Relaxed structures: In0.3125Ga0.6875As/GaAs on In0.25Al0.75As(001)

Each layer is strained to the substrate's lattice, and an alloy is one quasirandom cell.

A superlattice of the two layers (As48Ga39In9), relaxed in r2SCAN:
96
Lattice="8.1614 0 0 0 8.1614 0 0 0 34.0491" pbc="T T T"
In 0.029 4.096 0.793
Ga 4.048 4.103 0.795
In 0.035 8.145 0.786
In 4.047 8.149 0.792
As 6.027 4.17 2.231
As 6.124 8.072 2.319
As 2.04 0.007 2.441
As 2.129 4.079 2.352
Ga 6.104 6.101 3.721
Ga 2.059 2.059 3.792
In 6.109 2.062 3.754
Ga 2.055 6.106 3.773
As 4.104 6.118 5.147
As 8.136 6.103 5.125
As 0.084 2.051 5.242
As 4.001 2.041 5.266
Ga 4.085 4.114 6.572
Ga 8.156 4.111 6.57
Ga 4.085 8.125 6.572
Ga 8.156 8.124 6.57
As 2.041 4.179 7.907
As 2.052 8.058 7.929
As 6.105 0 7.991
As 6.119 4.08 7.969
In 2.06 2.052 9.395
Ga 6.1 2.057 9.391
Ga 2.057 6.104 9.372
Ga 6.104 6.106 9.377
As 0.012 6.119 10.703
As 8.061 2.035 10.825
As 4.066 6.037 10.789
As 4.178 2.136 10.913
Ga 4.084 4.128 12.344
In 0.007 4.12 12.352
In 0.008 8.115 12.357
In 4.08 8.126 12.351
As 6.028 4.204 13.821
As 2.14 4.085 13.869
As 6.123 8.043 13.924
As 2.047 0.004 13.971
Ga 2.067 2.066 15.313
In 6.106 2.069 15.301
Ga 2.064 6.102 15.307
Ga 6.103 6.096 15.352
As 0.014 6.094 16.698
As 4.071 6.115 16.741
As 3.993 2.046 16.806
As 0.097 2.063 16.763
Ga 0.026 4.094 18.134
Ga 4.059 4.095 18.148
Ga 0.026 8.146 18.092
Ga 4.06 8.147 18.136
As 2.039 4.097 19.542
As 6.126 4.081 19.491
As 2.033 8.143 19.522
As 6.133 8.161 19.473
Ga 2.038 2.036 20.887
Ga 6.126 2.037 20.868
Ga 2.038 6.124 20.918
Ga 6.126 6.124 20.871
As 4.086 2.037 22.257
As 8.157 2.039 22.262
As 4.092 6.123 22.268
As 8.152 6.122 22.273
Ga 4.085 0.001 23.644
Ga 8.157 0.001 23.644
Ga 4.085 4.078 23.644
Ga 8.157 4.078 23.644
As 2.039 0 25.019
As 6.122 0.001 25.025
As 2.038 4.08 25.024
As 6.124 4.079 25.03
Ga 2.037 2.036 26.403
Ga 6.124 2.036 26.404
Ga 2.037 6.124 26.405
Ga 6.124 6.124 26.406
As 4.083 2.037 27.771
As 8.158 2.03 27.79
As 4.081 6.124 27.776
As 8.16 6.131 27.795
Ga 4.083 4.077 29.142
Ga 4.083 0.003 29.154
Ga 8.157 0.003 29.2
Ga 8.156 4.078 29.153
As 2.044 4.072 30.51
As 6.114 4.079 30.53
As 2.065 0.008 30.554
As 6.093 0.003 30.573
Ga 2.06 2.062 31.927
Ga 6.095 2.062 31.943
Ga 2.058 6.101 31.889
Ga 6.095 6.102 31.934
As 0.019 6.118 33.227
As 0.004 2.043 33.26
As 4.05 6.031 33.324
As 4.069 2.137 33.36
